Relaxed structures: Pnma NiGe(101) on Fm-3m CoSi2(110)

3 cells of NiGe(101) on 4 of CoSi2(110), with [10-1] along [1-10]; the film is strained by +3.3% and −4.4% in the plane and −0.7% along its normal. The learned potential PET-MAD placed the film on the substrate, for up to three pairs of terminations. DFT then relaxed up to 6 Å on each side of the interface, with the rest of the substrate held and the rest of the film rigid, and the same atoms of each slab alone.

The interface (28 Co, 36 Ge, 36 Ni and 56 Si atoms), relaxed in r2SCAN+rVV10:
156
Lattice="7.5065 0 0 0 10.6159 0 0 0 38.4" pbc="T T F"
Co 3.749 0.003 7.582
Co 7.502 0.003 7.582
Si 1.873 4.032 7.646
Si 5.627 4.032 7.646
Co 3.749 5.311 7.582
Co 7.502 5.311 7.582
Si 1.873 9.34 7.646
Si 5.627 9.34 7.646
Si 1.874 1.279 7.651
Si 5.627 1.279 7.651
Si 1.874 6.587 7.651
Si 5.627 6.587 7.651
Si 0 1.322 9.425
Si 3.753 1.322 9.425
Si 0 3.993 9.425
Si 3.753 3.993 9.425
Si 0 6.63 9.425
Si 3.753 6.63 9.425
Si 0 9.3 9.425
Si 3.753 9.3 9.425
Co 1.876 2.656 9.451
Co 5.629 2.656 9.451
Co 1.876 7.964 9.451
Co 5.629 7.964 9.451
Co 3.751 0.001 11.292
Co 7.505 0.001 11.292
Si 1.876 1.327 11.325
Si 5.63 1.327 11.325
Si 1.876 3.986 11.327
Si 5.63 3.986 11.327
Co 3.751 5.309 11.292
Co 7.505 5.309 11.292
Si 1.876 6.635 11.325
Si 5.63 6.635 11.325
Si 1.876 9.294 11.327
Si 5.63 9.294 11.327
Si 0 1.327 13.176
Si 3.753 1.327 13.176
Co 1.877 2.654 13.176
Co 5.63 2.654 13.176
Si 0 3.981 13.176
Si 3.753 3.981 13.176
Si 0 6.635 13.176
Si 3.753 6.635 13.176
Co 1.877 7.962 13.176
Co 5.63 7.962 13.176
Si 0 9.289 13.176
Si 3.753 9.289 13.176
Si 1.88 1.321 15.03
Si 5.626 1.31 15.031
Si 1.88 3.985 15.031
Si 5.626 3.997 15.032
Si 1.872 6.633 15.043
Si 5.635 6.637 15.042
Si 1.872 9.29 15.044
Si 5.635 9.286 15.043
Co 0.001 0.003 15.07
Co 0.002 5.304 15.07
Co 3.751 5.322 15.065
Co 3.752 10.601 15.064
Si 3.767 1.289 16.913
Si 7.477 1.314 16.924
Co 1.885 2.653 16.915
Co 5.604 2.653 16.895
Si 3.769 4.017 16.914
Si 7.477 3.992 16.924
Si 0.032 6.592 16.944
Si 3.725 6.639 16.928
Co 1.855 7.962 16.933
Co 5.655 7.96 16.937
Si 0.032 9.33 16.945
Si 3.726 9.282 16.925
Si 1.865 1.284 18.588
Si 1.868 4.022 18.586
Si 5.663 6.531 18.582
Si 5.66 9.387 18.584
Si 5.62 1.39 18.758
Si 5.625 3.909 18.766
Si 1.84 6.66 18.823
Si 1.835 9.256 18.831
Co 7.481 0.064 18.944
Co 7.485 5.241 18.943
Co 3.741 5.332 18.862
Co 3.736 10.586 18.857
Ni 1.861 0.634 20.659
Ni 1.86 4.63 20.667
Ni 1.81 7.949 20.715
Ni 5.657 2.637 20.753
Ni 5.625 6.26 20.762
Ge 4.037 7.941 20.769
Ni 5.624 9.626 20.766
Ge 4.123 0.91 20.925
Ge 4.12 4.36 20.921
Ge 7.105 0.818 21.257
Ge 7.106 4.453 21.251
Ge 7.102 7.943 21.443
Ge 1.637 2.633 22.036
Ge 1.583 6.219 22.33
Ge 1.582 9.67 22.333
Ge 4.619 2.634 23.011
Ni 6.939 2.636 22.962
Ge 4.572 6.17 22.971
Ge 4.571 9.717 22.973
Ni 3.003 0.892 23.059
Ni 3.004 4.378 23.058
Ni 6.843 6.143 23.118
Ni 3.037 7.943 23.087
Ni 6.843 9.742 23.121
Ni 5.217 0.857 24.53
Ni 1.542 2.635 24.471
Ni 5.218 4.414 24.527
Ni 5.203 7.943 24.525
Ge 7.493 0.9 24.614
Ge 7.493 4.371 24.614
Ni 1.52 6.17 24.624
Ge 7.47 7.942 24.643
Ni 1.52 9.715 24.625
Ge 2.948 0.88 25.391
Ge 2.949 4.389 25.391
Ge 2.954 7.942 25.415
Ge 5.035 2.636 26.109
Ge 5.035 6.174 26.109
Ge 5.035 9.713 26.109
Ni 6.453 0.867 26.915
Ge 0.498 2.635 26.877
Ni 6.453 4.405 26.915
Ge 0.498 6.173 26.877
Ni 6.453 7.944 26.915
Ge 0.498 9.712 26.877
Ni 2.786 2.633 26.975
Ni 2.786 6.172 26.975
Ni 2.786 9.711 26.975
Ni 1.133 0.867 28.365
Ni 4.959 2.635 28.423
Ni 1.133 4.405 28.365
Ni 4.959 6.173 28.423
Ni 1.133 7.944 28.365
Ni 4.959 9.712 28.423
Ge 3.443 0.864 28.537
Ge 3.443 4.403 28.537
Ge 3.443 7.941 28.537
Ge 6.403 0.866 29.27
Ge 6.403 4.404 29.27
Ge 6.403 7.943 29.27
Ge 0.98 2.636 30.089
Ge 0.98 6.175 30.089
Ge 0.98 9.713 30.089
Ni 2.452 0.867 30.624
Ni 2.452 4.406 30.624
Ni 2.452 7.944 30.624
Ni 6.255 2.636 30.709
Ni 6.255 6.175 30.709
Ni 6.255 9.713 30.709
Ge 3.974 2.637 30.87
Ge 3.974 6.176 30.87
Ge 3.974 9.715 30.87

The strained slab of Pnma NiGe(101) alone (36 Ge and 36 Ni atoms), relaxed in r2SCAN+rVV10:
72
Lattice="7.5065 0 0 0 10.6159 0 0 0 24" pbc="T T F"
Ge 3.978 0.864 6.887
Ge 3.979 4.404 6.888
Ge 3.978 7.943 6.886
Ni 1.712 0.864 7.06
Ni 5.5 2.633 7.094
Ni 1.712 4.403 7.06
Ni 5.5 6.174 7.094
Ni 1.712 7.942 7.06
Ni 5.5 9.711 7.094
Ge 6.969 0.865 7.703
Ge 6.968 4.403 7.702
Ge 6.969 7.942 7.703
Ge 1.516 2.634 8.468
Ge 1.516 6.173 8.469
Ge 1.516 9.711 8.469
Ge 4.507 2.634 9.181
Ge 4.507 6.172 9.182
Ge 4.507 9.711 9.182
Ni 2.989 0.864 9.337
Ni 2.989 4.403 9.337
Ni 2.989 7.941 9.338
Ni 6.8 2.634 9.415
Ni 6.8 6.172 9.415
Ni 6.8 9.711 9.415
Ni 5.19 0.865 10.77
Ni 1.519 2.634 10.834
Ni 5.19 4.404 10.77
Ni 1.519 6.172 10.835
Ni 5.19 7.942 10.77
Ni 1.519 9.711 10.835
Ge 7.475 0.865 10.916
Ge 7.475 4.403 10.916
Ge 7.475 7.941 10.916
Ge 2.939 0.864 11.654
Ge 2.939 4.402 11.654
Ge 2.938 7.941 11.654
Ge 5.03 2.635 12.362
Ge 5.03 6.173 12.362
Ge 5.03 9.712 12.362
Ge 0.492 2.634 13.13
Ge 0.492 6.172 13.13
Ge 0.492 9.711 13.13
Ni 6.447 0.866 13.168
Ni 2.78 2.632 13.227
Ni 6.447 4.404 13.168
Ni 2.78 6.171 13.227
Ni 6.447 7.943 13.168
Ni 2.78 9.71 13.227
Ni 1.128 0.865 14.618
Ni 1.128 4.404 14.618
Ni 1.128 7.943 14.618
Ni 4.954 2.634 14.676
Ni 4.954 6.172 14.676
Ni 4.954 9.711 14.676
Ge 3.437 0.863 14.79
Ge 3.437 4.402 14.79
Ge 3.437 7.94 14.79
Ge 6.397 0.865 15.523
Ge 6.397 4.403 15.523
Ge 6.397 7.942 15.523
Ge 0.974 2.635 16.342
Ge 0.974 6.174 16.342
Ge 0.974 9.712 16.342
Ni 2.446 0.866 16.877
Ni 2.446 4.405 16.877
Ni 2.446 7.943 16.877
Ni 6.25 2.635 16.962
Ni 6.25 6.174 16.962
Ni 6.25 9.712 16.962
Ge 3.968 2.636 17.123
Ge 3.968 6.175 17.123
Ge 3.968 9.713 17.123

The interface (28 Co, 36 Ge, 36 Ni and 56 Si atoms), relaxed in r2SCAN+rVV10:
156
Lattice="7.5065 0 0 0 10.6159 0 0 0 38.4" pbc="T T F"
Co 3.749 0.003 7.459
Co 7.502 0.003 7.459
Si 1.874 1.279 7.528
Si 5.627 1.279 7.528
Si 1.873 4.032 7.523
Si 5.627 4.032 7.523
Co 3.749 5.311 7.459
Co 7.502 5.311 7.459
Si 1.874 6.587 7.528
Si 5.627 6.587 7.528
Si 1.873 9.34 7.523
Si 5.627 9.34 7.523
Si 0 1.322 9.302
Si 3.753 1.322 9.302
Co 1.876 2.656 9.329
Co 5.629 2.656 9.329
Si 0 3.993 9.302
Si 3.753 3.993 9.302
Si 0 6.63 9.302
Si 3.753 6.63 9.302
Co 1.876 7.964 9.329
Co 5.629 7.964 9.329
Si 0 9.3 9.302
Si 3.753 9.3 9.302
Co 3.751 0.001 11.17
Co 7.505 0.001 11.17
Si 1.876 1.327 11.202
Si 5.63 1.327 11.202
Si 1.876 3.986 11.204
Si 5.63 3.986 11.204
Co 3.751 5.309 11.17
Co 7.505 5.309 11.17
Si 1.876 6.635 11.202
Si 5.63 6.635 11.202
Si 1.876 9.294 11.204
Si 5.63 9.294 11.204
Si 0 1.327 13.053
Si 3.753 1.327 13.053
Co 1.877 2.654 13.053
Co 5.63 2.654 13.053
Si 0 3.981 13.053
Si 3.753 3.981 13.053
Si 0 6.635 13.053
Si 3.753 6.635 13.053
Co 1.877 7.962 13.053
Co 5.63 7.962 13.053
Si 0 9.289 13.053
Si 3.753 9.289 13.053
Si 1.889 1.302 14.912
Si 5.608 1.289 14.892
Si 1.889 4.005 14.912
Si 5.607 4.018 14.893
Co 7.502 5.315 14.919
Co 3.75 5.363 14.944
Si 1.86 6.651 14.934
Si 1.86 9.271 14.935
Co 3.75 10.56 14.947
Co 7.503 10.607 14.919
Si 5.641 6.665 14.962
Si 5.641 9.258 14.963
Si 7.474 1.389 16.677
Co 5.543 2.652 16.73
Si 7.473 3.913 16.673
Si 3.756 1.251 16.784
Co 1.914 2.654 16.809
Si 3.758 4.055 16.782
Si 0 6.516 16.834
Si 3.764 6.663 16.817
Si 3.764 9.258 16.821
Si 0 9.403 16.833
Co 1.824 7.96 16.862
Co 5.703 7.96 16.962
Si 2.041 1.318 18.619
Si 5.502 1.387 18.622
Si 5.499 3.912 18.628
Si 2.048 3.983 18.627
Si 1.806 6.567 18.606
Si 1.806 9.348 18.609
Co 0.052 0.367 18.672
Co 0.053 4.926 18.67
Co 3.8 5.395 18.743
Si 5.715 6.501 18.674
Si 5.712 9.415 18.675
Co 3.798 10.526 18.751
Ge 7.31 2.64 20.041
Ge 7.45 6.354 20.454
Ge 7.448 9.544 20.451
Ni 1.544 7.949 20.576
Ni 5.081 2.636 20.734
Ge 2.83 2.637 20.765
Ni 1.211 0.951 20.948
Ni 1.21 4.326 20.948
Ge 2.918 6.112 20.854
Ge 2.92 9.779 20.856
Ni 5.156 6.227 20.964
Ni 5.155 9.655 20.968
Ni 3.328 0.896 22.401
Ni 7.146 2.636 22.432
Ni 3.327 4.378 22.401
Ni 3.327 7.944 22.403
Ge 5.582 0.922 22.471
Ge 5.58 4.348 22.474
Ge 5.597 7.941 22.569
Ni 7.087 6.096 22.658
Ni 7.088 9.787 22.659
Ge 1.054 7.941 23.127
Ge 1.083 0.891 23.279
Ge 1.084 4.378 23.28
Ge 3.127 2.635 24.038
Ge 3.134 6.178 24.01
Ge 3.134 9.71 24.01
Ge 6.103 2.635 24.701
Ni 4.537 0.875 24.833
Ni 4.536 4.395 24.834
Ni 0.889 6.186 24.845
Ge 6.078 6.168 24.798
Ni 0.889 9.698 24.845
Ge 6.078 9.718 24.798
Ni 0.87 2.634 24.872
Ni 4.529 7.943 24.852
Ni 6.736 0.866 26.281
Ni 6.736 4.405 26.281
Ni 6.736 7.943 26.281
Ge 1.517 0.864 26.412
Ni 3.066 2.635 26.372
Ge 1.517 4.403 26.412
Ni 3.066 6.173 26.372
Ge 1.517 7.941 26.412
Ni 3.066 9.712 26.372
Ge 4.485 0.866 27.183
Ge 4.485 4.404 27.183
Ge 4.485 7.943 27.183
Ge 6.58 2.636 27.876
Ge 6.58 6.175 27.876
Ge 6.58 9.713 27.876
Ni 0.489 0.868 28.631
Ni 0.489 4.406 28.631
Ni 0.489 7.945 28.631
Ge 2.045 2.635 28.679
Ge 2.045 6.173 28.679
Ge 2.045 9.712 28.679
Ni 4.362 2.636 28.787
Ni 4.362 6.175 28.787
Ni 4.362 9.713 28.787
Ni 2.766 0.865 30.004
Ni 2.766 4.404 30.004
Ni 2.766 7.942 30.004
Ni 6.626 2.634 30.187
Ni 6.626 6.173 30.187
Ni 6.626 9.711 30.187
Ge 5.054 0.866 30.351
Ge 5.054 4.404 30.351
Ge 5.054 7.943 30.351
Ge 0.607 0.864 30.998
Ge 0.607 4.403 30.998
Ge 0.607 7.941 30.998

The strained slab of Pnma NiGe(101) alone (36 Ge and 36 Ni atoms), relaxed in r2SCAN+rVV10:
72
Lattice="7.5065 0 0 0 10.6159 0 0 0 24" pbc="T T F"
Ge 6.943 2.624 6.589
Ge 6.947 6.16 6.59
Ge 6.946 9.706 6.59
Ge 2.484 2.625 7.193
Ge 2.48 6.163 7.194
Ge 2.48 9.703 7.194
Ni 0.923 0.859 7.406
Ni 0.922 4.391 7.406
Ni 0.921 7.933 7.405
Ni 4.771 2.625 7.569
Ni 4.77 6.162 7.569
Ni 4.77 9.705 7.569
Ni 3.207 0.856 8.796
Ni 3.207 4.395 8.796
Ni 3.207 7.933 8.796
Ge 5.504 0.857 8.891
Ge 5.504 4.394 8.891
Ge 5.505 7.933 8.886
Ni 7.051 2.625 8.961
Ni 7.051 6.163 8.961
Ni 7.051 9.704 8.961
Ge 0.993 0.856 9.705
Ge 0.993 4.394 9.705
Ge 0.993 7.933 9.704
Ge 3.054 2.625 10.403
Ge 3.055 6.165 10.402
Ge 3.055 9.702 10.402
Ge 6.02 2.626 11.157
Ge 6.02 6.165 11.156
Ge 6.02 9.703 11.156
Ni 4.471 0.856 11.251
Ni 0.798 2.625 11.303
Ni 4.471 4.395 11.251
Ni 0.798 6.164 11.303
Ni 4.472 7.934 11.25
Ni 0.798 9.702 11.303
Ni 6.67 0.857 12.696
Ni 6.67 4.395 12.696
Ni 6.67 7.934 12.696
Ge 1.45 0.855 12.827
Ni 3 2.626 12.787
Ge 1.45 4.394 12.827
Ni 3 6.164 12.787
Ge 1.45 7.932 12.827
Ni 3 9.703 12.787
Ge 4.418 0.857 13.598
Ge 4.418 4.395 13.598
Ge 4.418 7.934 13.598
Ge 6.514 2.627 14.291
Ge 6.514 6.165 14.291
Ge 6.514 9.704 14.291
Ni 0.422 0.858 15.046
Ni 0.422 4.397 15.046
Ni 0.422 7.936 15.046
Ge 1.979 2.626 15.094
Ge 1.979 6.164 15.094
Ge 1.979 9.703 15.094
Ni 4.296 2.627 15.202
Ni 4.296 6.165 15.202
Ni 4.296 9.704 15.202
Ni 2.699 0.856 16.419
Ni 2.699 4.395 16.419
Ni 2.699 7.933 16.419
Ni 6.559 2.625 16.602
Ni 6.559 6.163 16.602
Ni 6.559 9.702 16.602
Ge 4.987 0.856 16.766
Ge 4.987 4.395 16.766
Ge 4.987 7.934 16.766
Ge 0.54 0.855 17.413
Ge 0.54 4.393 17.413
Ge 0.54 7.932 17.413
